Relaxed structures from a DFT study of an adlayer of acac on Ru/Si-terminated CsCl-type RuSi(110)

They can include metastable forms and reference structures, such as a clean host or a free molecule. Learned potentials proposed many of the starting structures, and made any amorphous part.

A slab (C10H14O4Ru56Si56), relaxed in rev-vdW-DF2 with the first 56 atoms held:
140
Lattice="14.3579 0 0 -4.786 11.8446 0 0 0 27.5" pbc="T T F"
Si 3.59 0 6
Si 10.768 0 6
Ru 1.196 0.846 6
Ru 8.375 0.846 6
Si 5.982 1.692 6
Si 13.161 1.692 6
Ru 3.59 2.538 6
Ru 10.768 2.538 6
Si 1.196 3.384 6
Si 8.375 3.384 6
Ru -1.196 4.23 6
Ru 5.982 4.23 6
Si 3.59 5.076 6
Si 10.768 5.076 6
Ru 1.196 5.922 6
Ru 8.375 5.922 6
Si -1.196 6.768 6
Si 5.982 6.768 6
Ru 3.59 7.614 6
Ru 10.768 7.614 6
Si 1.197 8.46 6
Si 8.375 8.46 6
Ru -1.196 9.306 6
Ru 5.982 9.306 6
Si -3.59 10.152 6
Si 3.59 10.152 6
Ru 1.197 10.999 6
Ru 8.375 10.999 6
Si 0 0 8.072
Si 7.179 0 8.072
Ru 4.786 0.846 8.072
Ru 11.965 0.846 8.072
Si 2.393 1.692 8.072
Si 9.572 1.692 8.072
Ru 0 2.538 8.072
Ru 7.179 2.538 8.072
Si 4.786 3.384 8.072
Si 11.965 3.384 8.072
Ru 2.393 4.23 8.072
Ru 9.572 4.23 8.072
Si 0 5.076 8.072
Si 7.179 5.076 8.072
Ru -2.393 5.922 8.072
Ru 4.786 5.922 8.072
Si 2.393 6.768 8.072
Si 9.572 6.768 8.072
Ru 0 7.614 8.072
Ru 7.179 7.614 8.072
Si -2.393 8.46 8.072
Si 4.786 8.46 8.072
Ru 2.393 9.306 8.072
Ru 9.572 9.306 8.072
Si 0 10.152 8.072
Si 7.179 10.152 8.072
Ru -2.393 10.999 8.072
Ru 4.786 10.999 8.072
Ru -1.196 4.23 10.049
Ru 8.363 0.838 10.082
Ru 1.181 0.891 10.107
Ru 3.562 2.59 10.125
Ru 10.717 2.562 10.109
Ru 5.983 4.23 10.089
Ru 1.248 5.898 10.109
Ru 8.403 5.87 10.125
Ru 3.602 7.622 10.082
Ru 10.784 7.57 10.107
Ru -1.224 9.298 10.073
Ru 5.989 9.322 10.067
Ru 1.189 10.983 10.067
Ru 8.403 11.008 10.073
Si 5.98 1.687 10.168
Si 13.144 1.729 10.211
Si 8.363 3.382 10.211
Si 3.602 5.078 10.211
Si -1.179 6.731 10.211
Si 5.985 6.774 10.168
Si 1.194 8.466 10.164
Si 8.372 8.477 10.184
Si -3.59 10.152 10.183
Si 3.59 10.152 10.179
Si -1.193 11.828 10.184
Si 5.985 11.839 10.164
Si 1.165 3.422 10.251
Si 10.8 5.038 10.251
Ru 4.819 0.833 12.105
Ru 11.948 0.808 12.101
Ru 7.151 2.512 12.122
Ru 4.814 5.949 12.122
Ru 7.146 7.627 12.105
Ru 0.017 7.652 12.101
Ru 2.397 9.312 12.113
Ru 9.585 9.29 12.122
Ru -2.406 11.015 12.122
Ru 4.782 10.993 12.113
Si 2.451 1.666 12.168
Si 9.553 1.671 12.174
Ru -0.034 2.599 12.211
Ru -2.359 5.861 12.211
Si 2.412 6.79 12.174
Si 9.514 6.795 12.167
Si -2.37 8.491 12.226
Si 9.549 11.814 12.226
Si 4.791 3.39 12.273
Ru 2.383 4.213 12.327
Ru 9.582 4.248 12.327
Si 7.174 5.07 12.273
Si 4.774 8.478 12.327
Si 7.17 10.134 12.311
Si 0.009 10.171 12.311
Si 2.405 11.827 12.327
Si 12.005 3.35 12.677
Si -0.04 5.111 12.677
O 0.288 2.243 14.335
O 11.677 6.218 14.336
O 11.612 3.265 14.372
C 10.248 3.474 14.436
C 1.718 4.987 14.436
O 0.353 5.196 14.372
C 2.242 3.641 14.496
C 9.722 4.819 14.496
H 9.805 1.395 14.873
C 1.337 2.572 14.928
C 10.628 5.889 14.928
H 2.161 7.066 14.873
H 3.231 3.583 14.964
H 8.734 4.877 14.964
C 9.536 2.401 15.223
H 8.444 2.519 15.184
H 3.521 5.941 15.184
C 2.43 6.059 15.223
H 2.61 1.262 16.004
H 9.353 7.2 16.002
C 1.692 1.846 16.193
C 10.271 6.616 16.192
H 9.875 2.486 16.271
H 2.091 5.974 16.271
H 0.883 1.164 16.478
H 11.08 7.298 16.477
H 1.916 2.548 17.009
H 10.047 5.914 17.009

A slab (C10H14O4Ru56Si56), relaxed in rev-vdW-DF2 with the first 56 atoms held:
140
Lattice="14.3579 0 0 -4.786 11.8446 0 0 0 27.5" pbc="T T F"
Si 3.59 0 6
Si 10.768 0 6
Ru 1.196 0.846 6
Ru 8.375 0.846 6
Si 5.982 1.692 6
Si 13.161 1.692 6
Ru 3.59 2.538 6
Ru 10.768 2.538 6
Si 1.196 3.384 6
Si 8.375 3.384 6
Ru -1.196 4.23 6
Ru 5.982 4.23 6
Si 3.59 5.076 6
Si 10.768 5.076 6
Ru 1.196 5.922 6
Ru 8.375 5.922 6
Si -1.196 6.768 6
Si 5.982 6.768 6
Ru 3.59 7.614 6
Ru 10.768 7.614 6
Si 1.197 8.46 6
Si 8.375 8.46 6
Ru -1.196 9.306 6
Ru 5.982 9.306 6
Si -3.59 10.152 6
Si 3.59 10.152 6
Ru 1.197 10.999 6
Ru 8.375 10.999 6
Si 0 0 8.072
Si 7.179 0 8.072
Ru 4.786 0.846 8.072
Ru 11.965 0.846 8.072
Si 2.393 1.692 8.072
Si 9.572 1.692 8.072
Ru 0 2.538 8.072
Ru 7.179 2.538 8.072
Si 4.786 3.384 8.072
Si 11.965 3.384 8.072
Ru 2.393 4.23 8.072
Ru 9.572 4.23 8.072
Si 0 5.076 8.072
Si 7.179 5.076 8.072
Ru -2.393 5.922 8.072
Ru 4.786 5.922 8.072
Si 2.393 6.768 8.072
Si 9.572 6.768 8.072
Ru 0 7.614 8.072
Ru 7.179 7.614 8.072
Si -2.393 8.46 8.072
Si 4.786 8.46 8.072
Ru 2.393 9.306 8.072
Ru 9.572 9.306 8.072
Si 0 10.152 8.072
Si 7.179 10.152 8.072
Ru -2.393 10.999 8.072
Ru 4.786 10.999 8.072
Ru 3.574 7.605 10.044
Ru 1.206 0.852 10.072
Ru 8.393 0.87 10.09
Ru 10.806 2.494 10.13
Ru -1.179 4.189 10.105
Ru 5.965 4.23 10.076
Ru 1.171 5.923 10.062
Ru 8.359 5.914 10.064
Ru 10.763 7.594 10.075
Ru -1.25 9.321 10.074
Ru 5.973 9.306 10.085
Ru 1.206 11.026 10.088
Ru 8.331 11.03 10.105
Si 10.762 0.006 10.217
Si 6.016 1.687 10.177
Ru 3.642 2.448 10.193
Si 1.203 3.375 10.188
Si 8.365 3.38 10.179
Si 3.588 5.09 10.153
Si 10.752 5.082 10.185
Si -1.204 6.763 10.167
Si 5.974 6.782 10.173
Si 8.364 8.443 10.161
Si 1.183 8.48 10.185
Si -3.631 10.166 10.194
Si 3.582 10.157 10.153
Si 13.188 1.656 10.258
Si -1.217 11.791 10.255
Ru 7.141 2.546 12.128
Ru 9.524 4.229 12.108
Ru 2.409 4.296 12.079
Ru -2.384 5.906 12.117
Ru 4.777 5.987 12.102
Ru -0.01 7.632 12.093
Ru 7.18 7.594 12.113
Ru 2.458 9.282 12.11
Ru 9.528 9.261 12.09
Ru 4.745 10.983 12.116
Ru 0.033 2.493 12.21
Si 11.898 3.416 12.169
Si 4.86 3.533 12.213
Si 0.027 5.117 12.238
Si -2.406 8.451 12.18
Si 7.149 10.126 12.18
Ru -2.453 11.012 12.237
Ru 4.784 0.643 12.258
Ru 11.988 0.857 12.337
Si 2.348 1.714 12.303
Si 9.549 1.679 12.271
Si 7.16 5.091 12.32
Si 9.571 6.747 12.319
Si 2.388 6.785 12.269
Si 2.356 11.793 12.328
Si 4.839 8.487 12.37
Si 0.225 10.078 12.74
Si -4.742 11.777 12.68
O 3.484 1.799 13.765
C 3.961 0.607 14.266
O -0.253 2.814 14.348
C 12.638 0.109 14.434
O -0.272 9.702 14.406
C -1.9 11.428 14.408
O 9.223 11.739 14.383
C 12.123 1.459 14.5
C -1.523 10.103 14.674
C 13.035 2.521 14.926
H 7.398 9.879 14.881
H -2.815 11.773 14.908
H 11.133 1.526 14.963
H -2.297 8.131 15.044
H 5.638 1.606 15.181
C 7.135 10.889 15.228
H 6.044 11.012 15.186
C 4.92 0.809 15.415
C -2.354 9.148 15.463
H -3.4 9.477 15.515
H 0.681 11.726 15.628
H 11.784 3.913 15.912
C 12.663 3.291 16.16
H 4.349 1.095 16.317
H 7.471 10.975 16.278
H -0.868 3.944 16.464
H -1.937 9.1 16.485
H 12.368 2.623 16.982

A slab (C15H21O6Ru56Si56), relaxed in rev-vdW-DF2 with the first 56 atoms held:
154
Lattice="14.3579 0 0 -4.786 11.8446 0 0 0 27.5" pbc="T T F"
Si 3.59 0 6
Si 10.768 0 6
Ru 1.196 0.846 6
Ru 8.375 0.846 6
Si 5.982 1.692 6
Si 13.161 1.692 6
Ru 3.59 2.538 6
Ru 10.768 2.538 6
Si 1.196 3.384 6
Si 8.375 3.384 6
Ru -1.196 4.23 6
Ru 5.982 4.23 6
Si 3.59 5.076 6
Si 10.768 5.076 6
Ru 1.196 5.922 6
Ru 8.375 5.922 6
Si -1.196 6.768 6
Si 5.982 6.768 6
Ru 3.59 7.614 6
Ru 10.768 7.614 6
Si 1.197 8.46 6
Si 8.375 8.46 6
Ru -1.196 9.306 6
Ru 5.982 9.306 6
Si -3.59 10.152 6
Si 3.59 10.152 6
Ru 1.197 10.999 6
Ru 8.375 10.999 6
Si 0 0 8.072
Si 7.179 0 8.072
Ru 4.786 0.846 8.072
Ru 11.965 0.846 8.072
Si 2.393 1.692 8.072
Si 9.572 1.692 8.072
Ru 0 2.538 8.072
Ru 7.179 2.538 8.072
Si 4.786 3.384 8.072
Si 11.965 3.384 8.072
Ru 2.393 4.23 8.072
Ru 9.572 4.23 8.072
Si 0 5.076 8.072
Si 7.179 5.076 8.072
Ru -2.393 5.922 8.072
Ru 4.786 5.922 8.072
Si 2.393 6.768 8.072
Si 9.572 6.768 8.072
Ru 0 7.614 8.072
Ru 7.179 7.614 8.072
Si -2.393 8.46 8.072
Si 4.786 8.46 8.072
Ru 2.393 9.306 8.072
Ru 9.572 9.306 8.072
Si 0 10.152 8.072
Si 7.179 10.152 8.072
Ru -2.393 10.999 8.072
Ru 4.786 10.999 8.072
Ru 1.211 0.835 10.055
Ru 8.386 0.876 10.06
Si 13.15 1.68 10.142
Ru 3.549 2.574 10.089
Ru 10.791 2.551 10.061
Ru -1.194 4.27 10.117
Ru 5.996 4.266 10.062
Ru 1.208 5.929 10.118
Ru 8.362 5.964 10.118
Ru 3.612 7.558 10.114
Ru 10.768 7.639 10.059
Ru -1.142 9.304 10.065
Ru 5.955 9.279 10.051
Ru 1.233 11.01 10.081
Ru 8.414 10.977 10.051
Si 5.978 1.724 10.192
Si 1.18 3.394 10.2
Si 8.359 3.396 10.162
Si 10.747 5.087 10.18
Si 5.977 6.757 10.231
Si 1.212 8.47 10.198
Si -3.572 10.13 10.192
Si 3.6 10.141 10.157
Si -1.186 11.838 10.151
Si 5.984 11.818 10.178
Si 3.602 5.043 10.26
Si -1.209 6.799 10.256
Si 8.373 8.473 10.256
Ru 4.777 0.847 12.093
Ru 11.962 0.816 12.08
Ru -0.014 2.431 12.081
Ru 7.173 2.539 12.126
Ru 9.575 4.167 12.093
Ru 2.46 9.298 12.113
Ru -2.369 10.996 12.083
Ru 4.721 11.031 12.104
Si 2.399 1.673 12.164
Si 11.927 3.333 12.243
Si 7.169 5.051 12.228
Ru 4.817 5.821 12.224
Ru -2.366 5.98 12.221
Si 2.291 6.798 12.156
Ru -0.045 7.656 12.228
Ru 7.205 7.71 12.238
Ru 9.518 9.321 12.238
Si 0.024 10.161 12.203
Si 9.541 11.785 12.209
Si 9.576 1.676 12.263
Ru 2.384 4.245 12.313
Si 4.868 8.524 12.278
Si 2.346 11.837 12.304
Si -0.004 4.909 12.499
Si 9.64 6.618 12.621
Si -2.606 8.457 12.638
Si 6.95 10.184 12.722
Si 4.864 3.31 12.752
O -0.504 4.853 14.143
C -1.43 5.947 14.25
O 9.053 6.56 14.219
O 4.457 6.216 14.317
C 8.118 7.652 14.277
O 4.405 3.25 14.432
C -0.545 7.158 14.412
O -2.271 8.792 14.366
C 9.004 8.869 14.431
O 7.251 10.478 14.443
C 3.042 3.457 14.458
C 2.521 4.801 14.486
C -1.015 8.448 14.673
C 8.511 10.144 14.734
H 2.559 1.382 14.868
H 1.523 4.861 14.932
C 3.445 5.843 14.943
H 0.424 6.934 14.873
H 9.962 8.648 14.915
H 13.932 0.314 15.105
H -0.369 10.464 15.051
C 2.296 2.391 15.22
H 1.208 2.535 15.156
H 11.427 4.761 15.264
H 6.639 6.47 15.319
C 11.986 5.695 15.413
C 7.171 7.421 15.438
H 11.261 6.509 15.526
H 6.431 8.23 15.513
C -0.262 9.454 15.48
C 9.269 11.15 15.533
H 0.803 9.2 15.561
H -4.024 10.889 15.601
H 2.61 2.463 16.277
H -1.778 5.605 16.344
C 3.192 6.438 16.299
H 2.14 6.754 16.388
H 7.758 7.382 16.376
H 3.861 7.288 16.475
H -0.704 9.482 16.492
H 8.836 11.177 16.548
H 3.358 5.671 17.073

A slab (C15H21O6Ru56Si56), relaxed in rev-vdW-DF2 with the first 56 atoms held:
154
Lattice="14.3579 0 0 -4.786 11.8446 0 0 0 27.5" pbc="T T F"
Si 3.59 0 6
Si 10.768 0 6
Ru 1.196 0.846 6
Ru 8.375 0.846 6
Si 5.982 1.692 6
Si 13.161 1.692 6
Ru 3.59 2.538 6
Ru 10.768 2.538 6
Si 1.196 3.384 6
Si 8.375 3.384 6
Ru -1.196 4.23 6
Ru 5.982 4.23 6
Si 3.59 5.076 6
Si 10.768 5.076 6
Ru 1.196 5.922 6
Ru 8.375 5.922 6
Si -1.196 6.768 6
Si 5.982 6.768 6
Ru 3.59 7.614 6
Ru 10.768 7.614 6
Si 1.197 8.46 6
Si 8.375 8.46 6
Ru -1.196 9.306 6
Ru 5.982 9.306 6
Si -3.59 10.152 6
Si 3.59 10.152 6
Ru 1.197 10.999 6
Ru 8.375 10.999 6
Si 0 0 8.072
Si 7.179 0 8.072
Ru 4.786 0.846 8.072
Ru 11.965 0.846 8.072
Si 2.393 1.692 8.072
Si 9.572 1.692 8.072
Ru 0 2.538 8.072
Ru 7.179 2.538 8.072
Si 4.786 3.384 8.072
Si 11.965 3.384 8.072
Ru 2.393 4.23 8.072
Ru 9.572 4.23 8.072
Si 0 5.076 8.072
Si 7.179 5.076 8.072
Ru -2.393 5.922 8.072
Ru 4.786 5.922 8.072
Si 2.393 6.768 8.072
Si 9.572 6.768 8.072
Ru 0 7.614 8.072
Ru 7.179 7.614 8.072
Si -2.393 8.46 8.072
Si 4.786 8.46 8.072
Ru 2.393 9.306 8.072
Ru 9.572 9.306 8.072
Si 0 10.152 8.072
Si 7.179 10.152 8.072
Ru -2.393 10.999 8.072
Ru 4.786 10.999 8.072
Ru 8.422 0.859 10.047
Ru 3.598 7.624 10.037
Ru 1.218 0.864 10.072
Ru 10.828 2.494 10.121
Ru -1.166 4.207 10.104
Ru 1.186 5.944 10.062
Ru 8.338 5.949 10.08
Ru 10.751 7.588 10.078
Ru -1.265 9.316 10.071
Ru 6.019 9.285 10.098
Si 3.569 10.168 10.13
Ru 1.2 11.018 10.064
Ru 8.342 11.034 10.108
Si 10.764 0.003 10.194
Si 6.021 1.653 10.192
Ru 3.673 2.466 10.232
Si 8.369 3.346 10.202
Si 1.191 3.365 10.168
Ru 5.99 4.249 10.226
Si 3.552 5.104 10.159
Si 10.761 5.086 10.151
Si -1.212 6.763 10.163
Si 5.95 6.766 10.233
Si 8.369 8.443 10.175
Si 1.168 8.481 10.165
Si -3.641 10.161 10.178
Si -1.235 11.774 10.241
Si 13.182 1.655 10.251
Ru 7.219 2.329 12.127
Ru 2.324 4.269 12.085
Ru 9.589 4.255 12.068
Ru -2.386 5.911 12.117
Ru -0.024 7.639 12.086
Ru 2.396 9.291 12.087
Ru 9.537 9.261 12.094
Ru 4.738 10.979 12.092
Ru 4.754 0.578 12.226
Si 9.559 1.684 12.211
Ru 0.011 2.473 12.21
Si 11.935 3.412 12.173
Si 4.711 3.649 12.224
Ru 4.625 6.102 12.206
Ru 7.128 7.605 12.2
Si -2.407 8.451 12.178
Si 4.734 8.549 12.18
Si 7.153 10.168 12.162
Ru -2.498 11.001 12.239
Ru 11.97 0.843 12.334
Si 2.33 1.686 12.288
Si -0.021 5.126 12.253
Si 7.306 5.112 12.298
Si 2.3 6.778 12.266
Si 9.585 6.755 12.288
Si 2.321 11.716 12.346
Si -4.76 11.788 12.689
Si 0.186 10.056 12.775
O 5.793 3.329 13.588
O 3.529 1.779 13.709
C 6.433 4.593 13.993
C 3.955 0.579 14.241
C 5.34 5.577 14.293
O 6.848 7.44 14.319
C 12.596 0.085 14.408
O -0.287 2.804 14.351
O -0.354 9.68 14.423
C -1.944 11.443 14.394
O 9.186 11.713 14.384
C 12.09 1.442 14.494
C 5.693 6.919 14.611
C -1.607 10.106 14.658
H 7.324 9.844 14.828
C 13.009 2.492 14.935
H 8.092 3.515 14.873
H 4.497 5.171 14.87
H -2.845 11.819 14.897
H 11.101 1.509 14.96
H 5.684 1.498 15.14
H -2.42 8.152 15.052
H 4.714 8.784 15.102
H 5.991 11 15.134
C 7.361 4.29 15.155
C 7.08 10.858 15.182
C 4.917 0.755 15.391
H 7.913 5.203 15.425
C 4.789 7.754 15.481
C -2.466 9.177 15.45
H -3.508 9.524 15.477
H 3.781 7.324 15.558
H 0.607 11.643 15.639
H 11.746 3.816 16.002
H 6.783 3.946 16.03
C 12.657 3.223 16.198
H 7.406 10.925 16.237
H 4.358 1.108 16.278
H -0.888 3.899 16.486
H 5.241 7.801 16.486
H -2.069 9.143 16.481
H 12.421 2.525 17.015

A slab (C15H21O6Ru56Si56), relaxed in rev-vdW-DF2 with the first 56 atoms held:
154
Lattice="14.3579 0 0 -4.786 11.8446 0 0 0 27.5" pbc="T T F"
Si 3.59 0 6
Si 10.768 0 6
Ru 1.196 0.846 6
Ru 8.375 0.846 6
Si 5.982 1.692 6
Si 13.161 1.692 6
Ru 3.59 2.538 6
Ru 10.768 2.538 6
Si 1.196 3.384 6
Si 8.375 3.384 6
Ru -1.196 4.23 6
Ru 5.982 4.23 6
Si 3.59 5.076 6
Si 10.768 5.076 6
Ru 1.196 5.922 6
Ru 8.375 5.922 6
Si -1.196 6.768 6
Si 5.982 6.768 6
Ru 3.59 7.614 6
Ru 10.768 7.614 6
Si 1.197 8.46 6
Si 8.375 8.46 6
Ru -1.196 9.306 6
Ru 5.982 9.306 6
Si -3.59 10.152 6
Si 3.59 10.152 6
Ru 1.197 10.999 6
Ru 8.375 10.999 6
Si 0 0 8.072
Si 7.179 0 8.072
Ru 4.786 0.846 8.072
Ru 11.965 0.846 8.072
Si 2.393 1.692 8.072
Si 9.572 1.692 8.072
Ru 0 2.538 8.072
Ru 7.179 2.538 8.072
Si 4.786 3.384 8.072
Si 11.965 3.384 8.072
Ru 2.393 4.23 8.072
Ru 9.572 4.23 8.072
Si 0 5.076 8.072
Si 7.179 5.076 8.072
Ru -2.393 5.922 8.072
Ru 4.786 5.922 8.072
Si 2.393 6.768 8.072
Si 9.572 6.768 8.072
Ru 0 7.614 8.072
Ru 7.179 7.614 8.072
Si -2.393 8.46 8.072
Si 4.786 8.46 8.072
Ru 2.393 9.306 8.072
Ru 9.572 9.306 8.072
Si 0 10.152 8.072
Si 7.179 10.152 8.072
Ru -2.393 10.999 8.072
Ru 4.786 10.999 8.072
Ru 5.976 4.27 10.046
Ru 1.233 11.037 10.05
Ru 1.209 0.83 10.055
Si 13.153 1.699 10.137
Ru 3.552 2.571 10.116
Ru 10.756 2.588 10.093
Ru -1.205 4.266 10.108
Ru 1.218 5.937 10.112
Ru 8.405 5.878 10.086
Ru 3.617 7.589 10.105
Ru 10.757 7.586 10.054
Si 8.383 8.446 10.143
Ru -1.139 9.296 10.057
Ru 5.992 9.291 10.061
Ru 8.374 10.999 10.054
Ru 8.401 0.882 10.242
Si 5.943 1.728 10.221
Si 1.179 3.397 10.208
Si 8.347 3.384 10.233
Si 3.587 5.047 10.247
Si 10.773 5.086 10.231
Si 5.991 6.763 10.175
Si 1.195 8.478 10.17
Si -3.594 10.126 10.178
Si 3.599 10.143 10.173
Si -1.199 11.821 10.152
Si 5.98 11.813 10.217
Si -1.198 6.796 10.271
Ru 4.749 0.776 12.11
Ru 11.999 0.867 12.079
Ru -0.002 2.443 12.084
Si 7.096 5.132 12.131
Ru 7.239 7.598 12.093
Ru 2.365 9.329 12.077
Ru 9.515 9.315 12.101
Ru 4.832 10.815 12.137
Ru -2.399 10.941 12.086
Si 2.364 1.627 12.17
Ru 7.033 2.691 12.214
Si 11.958 3.388 12.242
Ru 9.536 4.237 12.202
Ru 4.757 5.906 12.201
Ru -2.332 6.007 12.246
Si 2.278 6.79 12.176
Si 4.836 8.406 12.196
Si -0.043 10.103 12.246
Si 7.135 0.049 12.296
Si 9.69 1.721 12.299
Ru 2.395 4.246 12.337
Si 9.672 6.847 12.32
Ru -0.035 7.629 12.253
Si 7.186 10.166 12.281
Si 9.576 11.796 12.318
Si -0.031 4.875 12.591
Si 4.741 3.27 12.743
Si -2.617 8.483 12.759
O 3.458 11.806 13.684
C 8.855 1.249 14.028
O -0.49 4.843 14.24
C 7.752 2.23 14.314
O 9.257 4.089 14.305
C -1.436 5.935 14.282
O 4.328 3.192 14.434
O 4.567 6.151 14.351
C 2.968 3.471 14.456
C 2.543 4.851 14.492
C -0.555 7.158 14.45
O -2.313 8.755 14.486
C 8.119 3.571 14.638
C -1.055 8.423 14.781
H 10.569 0.256 14.899
H 2.381 1.428 14.891
H 6.908 1.83 14.893
H 1.552 4.973 14.945
H 0.415 6.938 14.912
C 3.541 5.812 14.974
H 7.196 5.453 15.15
H -0.406 10.436 15.137
C 9.821 1.016 15.175
C 2.169 2.454 15.228
H 1.09 2.649 15.16
H 11.37 4.774 15.246
H 10.35 1.951 15.411
C 11.94 5.695 15.413
C 7.254 4.421 15.529
H 11.229 6.527 15.503
H 6.245 4.007 15.642
C -0.309 9.433 15.586
H 0.753 9.174 15.688
H 9.274 0.675 16.071
H 2.482 2.523 16.287
H -1.857 5.6 16.364
C 3.331 6.371 16.352
H 2.379 6.928 16.378
H 7.746 4.465 16.516
H 4.156 7.039 16.625
H -0.771 9.483 16.587
H 3.238 5.556 17.087

A slab (C20H28O8Ru56Si56), relaxed in rev-vdW-DF2 with the first 56 atoms held:
168
Lattice="14.3579 0 0 -4.786 11.8446 0 0 0 27.5" pbc="T T F"
Si 3.59 0 6
Si 10.768 0 6
Ru 1.196 0.846 6
Ru 8.375 0.846 6
Si 5.982 1.692 6
Si 13.161 1.692 6
Ru 3.59 2.538 6
Ru 10.768 2.538 6
Si 1.196 3.384 6
Si 8.375 3.384 6
Ru -1.196 4.23 6
Ru 5.982 4.23 6
Si 3.59 5.076 6
Si 10.768 5.076 6
Ru 1.196 5.922 6
Ru 8.375 5.922 6
Si -1.196 6.768 6
Si 5.982 6.768 6
Ru 3.59 7.614 6
Ru 10.768 7.614 6
Si 1.197 8.46 6
Si 8.375 8.46 6
Ru -1.196 9.306 6
Ru 5.982 9.306 6
Si -3.59 10.152 6
Si 3.59 10.152 6
Ru 1.197 10.999 6
Ru 8.375 10.999 6
Si 0 0 8.072
Si 7.179 0 8.072
Ru 4.786 0.846 8.072
Ru 11.965 0.846 8.072
Si 2.393 1.692 8.072
Si 9.572 1.692 8.072
Ru 0 2.538 8.072
Ru 7.179 2.538 8.072
Si 4.786 3.384 8.072
Si 11.965 3.384 8.072
Ru 2.393 4.23 8.072
Ru 9.572 4.23 8.072
Si 0 5.076 8.072
Si 7.179 5.076 8.072
Ru -2.393 5.922 8.072
Ru 4.786 5.922 8.072
Si 2.393 6.768 8.072
Si 9.572 6.768 8.072
Ru 0 7.614 8.072
Ru 7.179 7.614 8.072
Si -2.393 8.46 8.072
Si 4.786 8.46 8.072
Ru 2.393 9.306 8.072
Ru 9.572 9.306 8.072
Si 0 10.152 8.072
Si 7.179 10.152 8.072
Ru -2.393 10.999 8.072
Ru 4.786 10.999 8.072
Ru 1.217 0.846 10.049
Ru 5.991 4.267 10.04
Ru 1.225 11.022 10.046
Si 13.157 1.704 10.123
Ru 3.559 2.582 10.108
Ru 10.762 2.57 10.067
Ru -1.208 4.269 10.098
Ru 1.218 5.933 10.117
Ru 3.609 7.577 10.111
Ru 10.761 7.61 10.074
Ru -1.142 9.286 10.063
Ru 5.992 9.26 10.071
Si 3.596 10.132 10.142
Ru 8.422 10.975 10.066
Si -1.182 11.833 10.135
Ru 8.382 0.888 10.208
Si 5.952 1.722 10.206
Si 1.186 3.408 10.199
Si 8.363 3.389 10.216
Si 3.597 5.053 10.249
Si 10.776 5.083 10.218
Ru 8.365 5.974 10.186
Si 5.963 6.761 10.16
Si 1.195 8.473 10.168
Si 8.395 8.49 10.213
Si -3.558 10.13 10.168
Si 5.99 11.799 10.197
Si -1.194 6.792 10.268
Ru 4.761 0.793 12.097
Ru 12 0.86 12.051
Ru 0.005 2.47 12.072
Si 7.076 5.059 12.093
Ru 2.376 9.323 12.071
Ru 4.787 10.851 12.095
Ru -2.359 10.986 12.062
Si 2.381 1.654 12.172
Ru 7.052 2.664 12.199
Ru 9.577 4.185 12.171
Ru 4.799 5.908 12.209
Si 2.276 6.797 12.17
Ru 7.214 7.769 12.236
Si 4.839 8.446 12.213
Ru 9.57 9.314 12.21
Si -0.003 10.127 12.231
Si -4.745 11.833 12.161
Si 7.129 0.043 12.299
Si 9.691 1.707 12.299
Si 11.969 3.378 12.257
Ru 2.411 4.255 12.341
Ru -2.323 5.998 12.255
Ru -0.032 7.636 12.255
Si 9.691 6.757 12.386
Si -0.031 4.881 12.617
Si 7.056 10.232 12.61
Si 4.761 3.268 12.745
Si -2.534 8.506 12.67
O 3.449 11.793 13.691
O 8.439 6.72 13.816
C 8.854 1.234 14.021
C 7.744 2.224 14.28
O 9.234 4.098 14.314
O -0.491 4.861 14.266
C -1.43 5.961 14.296
O 4.54 6.148 14.346
C 7.983 7.928 14.27
O 7.464 10.668 14.312
O 4.366 3.23 14.443
O -2.256 8.806 14.418
C 9.073 8.939 14.373
C 3 3.478 14.457
C 2.533 4.845 14.498
C -0.535 7.172 14.451
C 8.706 10.273 14.612
C 8.165 3.527 14.72
C -1.001 8.46 14.725
H 2.456 1.426 14.892
H 6.918 1.809 14.878
H 0.431 6.942 14.915
H 9.974 8.595 14.895
H 10.529 0.235 14.971
H -0.123 0.405 14.993
H 1.541 4.941 14.952
C 3.501 5.833 14.964
H -0.33 10.473 15.06
C 9.789 1.014 15.196
C 2.225 2.445 15.235
H 1.143 2.623 15.17
H 11.35 4.837 15.271
H 6.265 7.065 15.254
H 10.33 1.946 15.421
C 11.949 5.742 15.435
C 7.019 7.84 15.426
C 9.523 11.232 15.408
H 11.259 6.593 15.53
C -0.244 9.473 15.519
H -3.784 10.915 15.456
H 6.514 8.805 15.566
H 0.816 9.206 15.622
H 6.309 4.034 15.691
C 7.388 4.212 15.811
H 7.611 5.282 15.825
H 9.209 0.714 16.087
H 2.543 2.52 16.292
C 3.258 6.448 16.314
H 2.268 6.933 16.325
H 7.585 7.609 16.349
H -1.847 5.634 16.384
H 9.105 11.266 16.43
H -0.702 9.536 16.523
H 4.034 7.185 16.551
H 7.695 3.771 16.776
H 3.232 5.665 17.089
